Relaxed surfaces of PdNbTe5 (Cmcm)

Miller indices refer to the conventional cell with roughly a = 3.7 Å, b = 13.2 Å, c = 15.5 Å. A slab's termination, or an adsorbate's site, needn't be the most stable one. Unless it was free, the lattice is the bulk crystal's, which may come from another functional.

A (010) slab (4 Nb, 4 Pd and 20 Te atoms), relaxed in r2SCAN+rVV10:
28
Lattice="3.7214 0 0 0 15.5538 0 0 0 26.1417" pbc="T T F"
Te 0 3.888 7.407
Te 1.861 1.286 8.216
Te 1.861 6.491 8.216
Te 0 10.098 8.294
Te 0 13.233 8.294
Nb 1.861 3.888 9.558
Pd 0 7.782 9.688
Pd 0 15.549 9.688
Nb 1.861 11.665 9.793
Te 0 2.319 11.056
Te 0 5.458 11.056
Te 1.861 9.055 11.157
Te 1.861 14.275 11.157
Te 0 11.665 11.94
Te 1.861 3.888 14.202
Te 0 1.278 14.984
Te 0 6.499 14.984
Te 1.861 10.096 15.086
Te 1.861 13.235 15.086
Nb 0 3.888 16.349
Pd 1.861 0.005 16.453
Pd 1.861 7.772 16.453
Nb 0 11.665 16.584
Te 1.861 2.321 17.848
Te 1.861 5.456 17.848
Te 0 9.063 17.926
Te 0 14.268 17.926
Te 1.861 11.665 18.734

A (132) slab (8 Nb, 8 Pd and 40 Te atoms), relaxed in r2SCAN+rVV10:
56
Lattice="8.7759 0 0 -4.0419 16.5802 0 0 0 26.448" pbc="T T F"
Te 3.991 3.166 7.613
Te 5.208 7.337 7.718
Te -0.338 15.531 8.245
Te 5.708 1.201 8.564
Te -1.643 11.106 8.712
Te 4.314 12.219 9.057
Te -3.31 16.129 9.122
Pd -2.225 13.659 9.162
Pd 4.349 5.294 9.284
Te 2.288 9.447 9.286
Nb 5.026 9.455 9.369
Nb 2.972 1.232 9.493
Te 0.64 2.585 10.187
Te 1.982 6.358 10.171
Te 5.147 7.175 10.966
Te 4.129 3.415 11.128
Pd 4.111 12.641 11.736
Te 2.977 15.109 11.68
Te -2.366 14.099 11.79
Nb 0.563 0.21 11.893
Te 3.438 0.212 11.942
Pd 1.795 4.331 11.94
Te -0.006 8.439 11.944
Nb 2.823 8.507 11.957
Te 1.773 11.269 12.044
Te 5.156 10.16 12.062
Te -0.546 5.311 12.718
Te 6.972 1.446 12.821
Te 2.787 6.183 13.627
Te 1.529 2.317 13.73
Te 3.944 12.94 14.404
Te 0.561 14.048 14.386
Pd 7.964 3.298 14.508
Te 6.321 7.416 14.506
Nb 2.894 15.702 14.491
Te -3.053 15.77 14.504
Nb 0.42 7.418 14.555
Te -0.693 10.11 14.658
Pd 1.606 11.568 14.712
Te 2.74 9.1 14.768
Te 5.629 4.213 15.32
Te 4.611 0.454 15.482
Te 7.777 1.27 16.277
Te 0.343 5.043 16.261
Nb 6.786 6.396 16.955
Nb 0.691 14.754 17.079
Pd 5.41 2.335 17.164
Te 3.429 14.762 17.162
Te 0.251 8.08 17.326
Pd -0.834 10.55 17.286
Te 1.403 11.99 17.391
Te -1.416 13.102 17.736
Te 4.051 6.427 17.884
Te 6.054 8.677 18.203
Te 4.551 0.291 18.73
Te 5.768 4.463 18.835

A (021) slab (4 Nb, 4 Pd and 20 Te atoms), relaxed in r2SCAN+rVV10 with the first 11 atoms held:
28
Lattice="3.7214 0 0 1.8607 16.964 0 0 0 28.6047" pbc="T T F"
Te 1.861 2.573 11.98
Nb 3.721 4.606 12.74
Te 3.721 7.538 12.915
Te 1.861 16.186 13.296
Te 3.721 13.462 13.599
Pd 1.861 0.979 14.151
Te 1.861 5.461 14.703
Te 3.721 2.737 15.006
Te 1.861 11.385 15.386
Nb 1.861 14.317 15.562
Te 3.721 16.349 16.322
Te 1.861 10.733 7.456
Te 3.721 8.749 9.204
Nb 3.721 11.633 9.416
Te 1.861 13.677 9.803
Te 1.861 5.414 10.72
Pd 1.861 8.119 11.043
Te 1.861 10.768 11.383
Te 3.721 8.129 16.878
Pd 3.721 10.826 17.262
Te 3.721 13.494 17.572
Te 3.721 5.321 18.031
Nb 1.861 7.308 18.889
Te 1.861 10.218 19.138
Te 1.861 2.032 19.154
Pd 3.721 3.649 20.039
Te 3.721 8.11 20.874
Te 1.861 5.298 21.049

A (001) slab (2 Nb, 2 Pd and 10 Te atoms), relaxed in r2SCAN+rVV10 with the first 5 atoms held:
14
Lattice="3.7214 0 0 1.8607 6.7719 0 0 0 29.2756" pbc="T T F"
Nb 1.861 0.154 12.549
Te 3.721 2.295 12.549
Te 1.861 5.417 14.109
Te 1.861 1.486 15.167
Pd 0 0 16.437
Te 3.721 5.26 7.522
Pd 1.861 6.638 8.737
Te 1.861 1.424 9.883
Te 1.861 5.376 11.032
Te 3.721 5.328 17.74
Te 3.722 1.354 18.738
Te 1.861 4.522 20.319
Nb 3.721 6.673 20.31
Te 3.721 1.162 21.973

A (152) slab (10 Nb, 10 Pd and 50 Te atoms), relaxed in r2SCAN+rVV10:
70
Lattice="11.507 0 0 -5.4896 16.1587 0 0 0 26.9437" pbc="T T F"
Te 2.622 3.466 7.861
Te 4.173 7.477 7.93
Te 1.126 9.863 8.599
Te 3.408 12.543 8.727
Te 10.337 0.223 8.797
Te -3.677 15.422 8.844
Te 6.052 11.215 9.053
Nb 3.738 9.725 9.331
Pd 5.655 13.848 9.28
Te 3.913 1.605 9.437
Pd 2.758 5.689 9.405
Nb 1.047 1.765 9.566
Te 10.224 3.308 9.638
Te 0.347 6.956 9.652
Te -1.829 9.304 10.727
Te 1.738 15.742 10.782
Te 0.168 12 10.95
Te 3.318 7.63 11.098
Pd 2.611 13.214 11.234
Te 1.868 4.061 11.267
Nb 9.565 1.119 11.402
Nb 0.938 9.195 11.399
Pd -0.523 5.166 11.497
Te 7.161 2.618 11.716
Te 8.637 6.456 11.662
Te 4.945 14.514 11.765
Te 3.312 10.693 11.92
Te 0.829 0.956 12.139
Te 6.645 8.844 12.863
Te -1.356 15.119 12.89
Te 0.29 7.091 13.208
Te -2.919 11.429 13.204
Te 10.326 3.263 13.278
Nb 6.526 0.418 13.442
Pd 7.97 4.518 13.472
Nb -2.092 8.617 13.502
Pd -0.528 12.597 13.472
Te 4.144 1.944 13.736
Te 5.615 5.772 13.665
Te 1.863 13.765 13.74
Te 9.296 0.191 14.081
Te 0.3 10.075 14.053
Te 3.605 8.079 14.804
Te -4.367 14.501 15.024
Te 8.78 6.417 15.228
Te 5.507 10.68 15.178
Te 7.304 2.58 15.282
Pd 4.957 3.87 15.447
Nb 6.376 7.916 15.541
Nb -1.994 15.999 15.545
Te 2.566 4.974 15.677
Pd -3.667 11.98 15.71
Te 1.116 1.405 15.845
Te -1.224 13.194 15.994
Te -2.794 9.452 16.162
Te 0.774 15.89 16.217
Te 4.087 2.08 17.292
Te 5.717 5.727 17.306
Nb 3.387 7.27 17.377
Pd 1.676 3.346 17.539
Te 0.521 7.43 17.507
Nb -4.794 15.469 17.613
Pd 4.796 11.346 17.663
Te 4.399 13.979 17.891
Te 5.604 8.812 18.147
Te 2.621 9.772 18.1
Te 7.044 12.651 18.217
Te -2.181 15.33 18.344
Te 0.261 1.558 19.014
Te 1.812 5.569 19.082

A (133) slab (10 Nb, 10 Pd and 50 Te atoms), relaxed in r2SCAN+rVV10 with the first 28 atoms held:
70
Lattice="8.7759 0 0 -1.6749 17.7801 0 0 0 28.2649" pbc="T T F"
Nb 2.739 6.774 11.911
Te -0.096 6.738 11.976
Te 5.364 17.399 11.999
Te 5.087 8.369 12.251
Te 8.121 3.502 12.414
Te 1.712 9.475 12.439
Pd 4.042 10.824 12.625
Te 1.638 0.365 12.836
Te 6.372 12.173 12.811
Te 2.997 13.278 13
Te 2.72 4.249 13.251
Te -0.596 14.909 13.274
Nb 5.344 14.873 13.339
Pd 8.084 1.238 13.881
Nb 0.372 5.383 14.423
Te 6.313 5.347 14.488
Te 2.997 16.007 14.511
Te 2.72 6.978 14.763
Te 5.754 2.111 14.926
Te -0.655 8.083 14.951
Pd 1.675 9.432 15.137
Te 4.005 10.781 15.323
Te 6.372 16.754 15.348
Te 0.63 11.887 15.512
Te 0.353 2.857 15.763
Te 5.813 13.518 15.786
Nb 2.977 13.482 15.851
Pd 4.042 17.627 16.393
Te 4.935 6.212 7.613
Pd 3.888 4.134 8.82
Te 7.07 9.8 9.099
Te -0.262 14.085 9.32
Te 0.77 0.919 9.423
Te 2.192 8.191 9.458
Nb 4.924 8.175 9.514
Te 3.476 1.67 9.64
Te 1.621 4.999 9.901
Te 4.237 10.968 9.921
Pd 6.532 12.209 10.115
Te 1.653 15.846 10.309
Te 5.395 14.644 10.473
Te 5.048 5.633 10.657
Nb -1.064 16.198 10.934
Pd 1.614 2.667 11.362
Te 3.872 3.978 17.018
Nb 6.799 3.981 16.958
Te 0.615 14.599 17.092
Te 0.367 5.572 17.277
Te 3.34 0.578 17.404
Te 5.736 6.627 17.517
Te 7.003 10.477 17.532
Pd -0.642 8.049 17.725
Te 1.81 9.39 17.781
Te 3.9 15.352 17.872
Nb 0.654 12.022 18.328
Te 3.442 12.12 18.344
Te 6.83 1.432 18.35
Pd 1.514 16.208 18.987
Nb 4.456 2.589 19.223
Te 6.616 4.44 19.791
Te 7.182 12.931 19.866
Pd 6.116 7.065 20.054
Nb 7.214 9.954 20.092
Te 1.795 2.212 20.338
Te -0.085 7.699 20.344
Te 0.967 13.926 20.509
Te 3.717 0.253 20.846
Te 4.828 9.285 20.873
Te 1.017 10.598 20.878
Te 3.497 4.225 21.161

A (112) slab (8 Nb, 8 Pd and 40 Te atoms), relaxed in r2SCAN+rVV10:
56
Lattice="7.0228 0 0 1.9719 17.1297 0 0 0 27.4635" pbc="T T F"
Te 6.136 7.832 7.341
Te 8.508 16.316 7.342
Te 5.466 3.508 7.447
Te 1.441 1.113 7.705
Te 7.952 11.795 7.844
Pd 7.195 14.169 8.747
Pd 6.2 5.604 8.897
Nb 5.866 1.284 9.003
Nb 6.477 9.855 9.086
Te 5.797 16.424 9.348
Te 5.288 12.455 9.356
Te 3.937 9.418 10.014
Te 7.144 3.587 10.31
Te 7.47 7.506 10.258
Te 4.283 6.253 10.67
Te 3.808 2.216 10.752
Te 0.236 0.297 11.158
Te 7.928 14.512 11.27
Te 7.504 10.408 11.624
Pd 6.056 12.66 11.962
Pd 5.183 4.111 12.063
Nb 6.602 16.958 12.107
Nb 5.534 8.387 12.186
Te 4.69 14.886 12.593
Te 4.237 10.912 12.94
Te 2.96 7.792 13.194
Te 6.467 6.005 13.46
Te 5.88 2.01 13.635
Te 3.236 4.596 13.828
Te 2.649 0.601 14.004
Te 8.128 15.943 14.27
Te 6.851 12.824 14.523
Te 6.398 8.849 14.87
Nb 5.554 15.349 15.277
Pd 3.933 2.495 15.401
Nb 4.486 6.778 15.356
Pd 5.032 11.075 15.501
Te 3.584 13.328 15.84
Te 3.16 9.223 16.193
Te 1.857 6.309 16.305
Te 5.308 4.39 16.712
Te 4.833 0.353 16.794
Te 1.972 3.019 17.153
Te 3.618 16.23 17.205
Te 7.151 14.318 17.45
Te 5.291 7.311 18.115
Te 5.8 11.28 18.107
Nb 4.611 13.88 18.377
Nb 3.25 5.321 18.46
Pd 2.916 1.002 18.567
Pd 3.893 9.567 18.717
Te 3.136 11.94 19.62
Te 0.652 5.493 19.758
Te 3.649 3.098 20.017
Te 2.579 7.42 20.121
Te 4.951 15.904 20.123

A (153) slab (12 Nb, 12 Pd and 60 Te atoms), relaxed in r2SCAN+rVV10 with the first 37 atoms held:
84
Lattice="11.507 0 0 -2.4809 16.8845 0 0 0 28.7015" pbc="T T F"
Pd 1.953 1.199 11.621
Te 7.173 15.512 11.724
Te 0.823 13.779 11.817
Te 11.082 2.41 12.017
Nb 3.367 5.255 12.01
Te 2.583 8.086 12.038
Te 4.165 11.786 12.527
Pd 4.962 9.215 12.63
Te 5.759 6.644 12.732
Te 7.34 10.344 13.222
Nb 6.557 13.174 13.249
Te -1.158 16.02 13.242
Te 9.101 4.651 13.442
Te 2.75 2.917 13.536
Pd 10.451 0.347 13.638
Te 4.165 14.66 13.741
Te 9.321 12.927 13.835
Te 8.073 1.558 14.035
Nb 0.358 4.403 14.028
Te -0.425 7.234 14.055
Te 1.156 10.934 14.544
Pd 1.953 8.363 14.647
Te 2.75 5.792 14.75
Te 4.332 9.491 15.239
Nb 3.548 12.322 15.266
Te 7.34 15.168 15.259
Te 6.092 3.798 15.46
Te -0.259 2.065 15.553
Pd 4.962 16.379 15.656
Te 1.156 13.808 15.758
Te 6.312 12.075 15.852
Nb 8.856 3.551 16.045
Te 5.064 0.706 16.052
Te 8.073 6.382 16.073
Te 9.654 10.081 16.562
Pd -1.056 7.511 16.665
Te -0.259 4.94 16.767
Te 6.723 7.355 7.366
Te 2.432 16.806 7.848
Te 8.191 10.23 7.856
Te 6.292 4.102 8.011
Te 0.21 8.161 8.407
Te 1.493 12.192 8.42
Te -1.342 13.35 8.508
Nb 9.151 7.844 8.644
Pd -0.797 10.713 8.711
Te 3.798 14.702 8.968
Te 8.766 4.901 9.114
Nb 0.972 14.757 9.307
Te 3.664 6.413 9.39
Pd 5.178 2.007 9.553
Te -1.312 16.372 9.625
Te 2.761 3.239 10.032
Nb 6.374 6.189 10.031
Te 5.502 8.981 10.059
Pd 8.018 10.082 10.546
Te 7.149 12.65 10.503
Te 4.336 0.084 11.175
Te 8.735 7.578 11.218
Nb -1.97 14.052 11.208
Te 0.618 5.411 11.345
Te -1.131 11.282 11.327
Te 5.793 3.776 11.451
Te 1.325 8.621 17.298
Nb 0.556 11.447 17.281
Te 4.306 14.322 17.258
Te 8.221 1.209 17.619
Pd 1.989 15.493 17.691
Te 3.139 3.441 17.844
Te 3.328 11.302 17.937
Te -1.826 12.941 17.87
Nb 5.853 2.754 17.956
Pd 7.285 6.699 18.629
Te 8.168 4.145 18.782
Te -0.091 16.84 18.828
Te 4.959 5.131 19.101
Te 9.63 7.688 19.221
Nb 9.222 10.552 19.232
Te 6.828 9.257 19.28
Te 1.385 13.366 19.293
Te 5.047 0.489 19.607
Pd -0.951 14.545 19.785
Te 0.36 10.237 19.891
Te 9.106 12.688 20.933

A (041) slab (8 Nb, 8 Pd and 40 Te atoms), relaxed in r2SCAN+rVV10 with the first 31 atoms held:
56
Lattice="3.7214 0 0 1.8607 31.8361 0 0 0 30.8443" pbc="T T F"
Te 3.721 5.246 12.046
Pd 1.861 11.92 12.114
Te 3.721 18.594 12.181
Nb 3.721 8.088 12.79
Te 1.861 1.758 12.94
Te 3.721 13.477 13.295
Te 1.861 16.208 13.529
Te 3.721 30.545 13.603
Pd 1.861 4.321 13.768
Te 1.861 9.933 13.932
Te 3.721 24.271 14.007
Te 1.861 27.002 14.241
Te 1.861 6.884 14.596
Nb 3.721 0.555 14.746
Te 1.861 21.885 15.355
Pd 3.721 28.559 15.422
Te 3.721 3.396 15.49
Nb 1.861 24.726 16.099
Te 3.721 18.397 16.248
Te 1.861 30.116 16.604
Te 1.861 1.01 16.837
Te 3.721 15.348 16.912
Pd 3.721 20.96 17.076
Te 3.721 26.572 17.241
Te 3.721 9.073 17.315
Te 1.861 11.804 17.549
Te 3.721 23.523 17.905
Nb 1.861 17.193 18.054
Te 1.861 6.687 18.663
Pd 3.721 13.361 18.731
Te 1.861 20.035 18.798
Te 1.86 22.798 7.478
Te 3.722 20.523 8.779
Te 1.861 16.964 9.613
Nb 3.721 23.306 9.579
Te 1.861 13.901 10.29
Te 1.861 25.255 10.301
Pd 1.861 19.54 10.465
Te 1.861 7.633 10.687
Te 3.721 10.346 10.934
Te 1.861 22.063 11.335
Nb 3.722 15.753 11.421
Nb 1.861 9.531 19.415
Te 3.721 3.186 19.492
Te 1.861 14.93 19.897
Te 3.721 0.203 20.093
Te 3.721 17.65 20.156
Pd 3.721 5.757 20.386
Te 3.721 11.357 20.584
Te 3.722 28.537 20.647
Te 3.721 8.315 21.21
Nb 1.861 1.994 21.306
Pd 1.861 30.009 21.751
Te 1.861 4.8 22.11
Te 3.722 31.446 23.042
Te 3.722 2.4 23.408

A (113) slab (8 Nb, 8 Pd and 40 Te atoms), relaxed in r2SCAN+rVV10 with the first 22 atoms held:
56
Lattice="7.0228 0 0 2.9579 18.9158 0 0 0 27.2131" pbc="T T F"
Pd 6.037 10.747 11.371
Te 6.357 4.021 11.515
Te 2.838 5.854 11.608
Te 3.126 2.558 11.77
Te 4.111 8.906 11.799
Nb 6.679 14.942 12.142
Te 4.731 12.866 12.401
Pd 4.065 0.268 12.846
Te 6.357 6.586 13.291
Nb 4.409 4.51 13.55
Te 6.976 10.546 13.892
Te 7.962 16.895 13.922
Te 8.25 13.598 14.083
Te 4.731 15.432 14.176
Pd 5.051 8.705 14.321
Te 5.371 1.978 14.466
Te 1.852 3.812 14.559
Te 2.14 0.515 14.72
Te 3.126 6.864 14.75
Nb 5.693 12.9 15.092
Te 3.745 10.824 15.351
Pd 6.037 17.142 15.796
Te 8.087 10.386 7.037
Te 8.752 15.354 7.309
Te 4.407 0.484 8.15
Te 3.458 17.301 8.07
Te 7.03 6.286 8.335
Te 4.636 4.815 8.497
Nb 6.312 9.203 8.513
Te 3.825 7.966 8.559
Pd 6.839 12.25 8.561
Te 4.484 11.106 9.055
Te 5.96 14.716 9.322
Nb 7.869 16.917 9.343
Pd 5.05 2.353 9.866
Nb 5.385 6.587 10.657
Te 7.568 8.635 10.757
Te 7.948 12.658 10.88
Te 5.983 0.151 10.981
Te 5.736 17.46 11.165
Te 9.316 15.649 11.278
Te 5.342 4.595 16.292
Nb 3.382 2.543 16.409
Te 7.055 14.831 16.791
Te 5.91 8.372 16.87
Te 7.321 11.396 16.952
Te 3.831 13.372 17.228
Pd 3.957 6.651 17.312
Te 7.245 18.905 17.491
Te 1.035 2.198 17.92
Nb 4.786 10.818 17.88
Te 4.869 17.553 18.246
Te 2.796 4.279 18.479
Te 3.184 8.802 18.711
Pd 5.266 14.998 18.726
Te 5.197 12.641 19.888

A (011) slab (4 Nb, 4 Pd and 20 Te atoms), relaxed in r2SCAN+rVV10 with the first 16 atoms held:
28
Lattice="3.7214 0 0 0 20.6241 0 0 0 28.4555" pbc="T T F"
Pd 1.861 7.476 11.674
Pd 0 17.788 11.674
Te 0 9.41 11.96
Te 0 15.143 12.182
Te 1.861 3.037 12.497
Te 1.861 17.806 13.629
Nb 0 4.442 14.111
Te 1.861 6.61 14.225
Te 0 12.79 14.231
Nb 1.861 14.957 14.344
Te 0 1.594 14.827
Te 0 16.363 15.958
Te 1.861 4.257 16.274
Te 1.861 9.99 16.495
Pd 1.861 1.611 16.781
Pd 0 11.923 16.781
Te 0 19.198 7.451
Te 0 2.097 8.875
Nb 1.861 0.019 9.049
Te 1.861 17.833 9.722
Te 0 20.413 11.177
Te 0 5.596 11.385
Te 1.861 13.803 17.071
Te 1.861 19.61 17.279
Te 0 1.566 18.734
Nb 0 19.38 19.407
Te 1.861 17.303 19.581
Te 1.861 0.202 21.005
